Relaxed surfaces of ZrPdAu (P4/mmm)

Miller indices refer to the conventional cell with roughly a = 3.5 Å, c = 8.7 Å. A slab's termination, or an adsorbate's site, needn't be the most stable one. Unless it was free, the lattice is the bulk crystal's, which may come from another functional.

A (110) slab (6 Au, 6 Pd and 6 Zr atoms), relaxed in RPBE:
18
Lattice="5.0386 0 0 0 8.8088 0 0 0 20.0386" pbc="T T F"
Au 0 2.934 7.514
Zr 2.519 4.404 7.514
Au 0 5.875 7.514
Zr 0 0 7.592
Pd 2.519 1.431 7.638
Pd 2.519 7.378 7.638
Zr 2.519 0 10.019
Pd 0 1.4 10.019
Au 2.519 2.966 10.019
Zr 0 4.404 10.019
Au 2.519 5.842 10.019
Pd 0 7.409 10.019
Zr 0 0 12.446
Pd 2.519 1.431 12.4
Pd 2.519 7.378 12.4
Au 0 2.934 12.525
Zr 2.519 4.404 12.525
Au 0 5.875 12.525

A (110) slab with H added as an adsorbate (6 Au, 1 H, 6 Pd and 6 Zr atoms), relaxed in RPBE with the first 12 atoms held:
19
Lattice="5.0386 0 0 0 8.8088 0 0 0 20.0386" pbc="T T F"
Zr 0 0 6.342
Au 0 2.934 6.264
Zr 2.519 4.404 6.264
Au 0 5.875 6.264
Pd 2.519 1.431 6.388
Pd 2.519 7.378 6.388
Zr 2.519 0 8.769
Pd 0 1.4 8.769
Au 2.519 2.966 8.769
Zr 0 4.404 8.769
Au 2.519 5.842 8.769
Pd 0 7.409 8.769
Zr 0 0 11.208
Pd 2.519 1.451 11.176
Pd 2.519 7.358 11.176
Au 0 2.938 11.279
Zr 2.519 4.404 11.3
Au 0 5.871 11.278
H 2.519 8.808 12.216

A (110) slab with H added as an adsorbate (6 Au, 1 H, 6 Pd and 6 Zr atoms), relaxed in RPBE with the first 12 atoms held:
19
Lattice="5.0386 0 0 0 8.8088 0 0 0 20.0386" pbc="T T F"
Zr 0 0 6.342
Au 0 2.934 6.264
Zr 2.519 4.404 6.264
Au 0 5.875 6.264
Pd 2.519 1.431 6.388
Pd 2.519 7.378 6.388
Zr 2.519 0 8.769
Pd 0 1.4 8.769
Au 2.519 2.966 8.769
Zr 0 4.404 8.769
Au 2.519 5.842 8.769
Pd 0 7.409 8.769
Au 0 2.962 11.221
Pd 2.519 7.402 11.152
Zr 0 8.798 11.194
Pd 2.519 1.459 11.268
Zr 2.519 4.422 11.303
Au 0 5.894 11.269
H 2.519 2.744 12.504

A (110) slab with H added as an adsorbate (6 Au, 1 H, 6 Pd and 6 Zr atoms), relaxed in RPBE with the first 12 atoms held:
19
Lattice="5.0386 0 0 0 8.8088 0 0 0 20.0386" pbc="T T F"
Zr 0 0 6.342
Au 0 2.934 6.264
Zr 2.519 4.404 6.264
Au 0 5.875 6.264
Pd 2.519 1.431 6.388
Pd 2.519 7.378 6.388
Zr 2.519 0 8.769
Pd 0 1.4 8.769
Au 2.519 2.966 8.769
Zr 0 4.404 8.769
Au 2.519 5.842 8.769
Pd 0 7.409 8.769
Pd 2.519 1.412 11.148
Pd 2.519 7.383 11.15
Au 0 2.938 11.233
Au 0 5.868 11.242
Zr 0 8.801 11.188
Zr 2.519 4.405 11.546
H 2.519 4.232 13.407
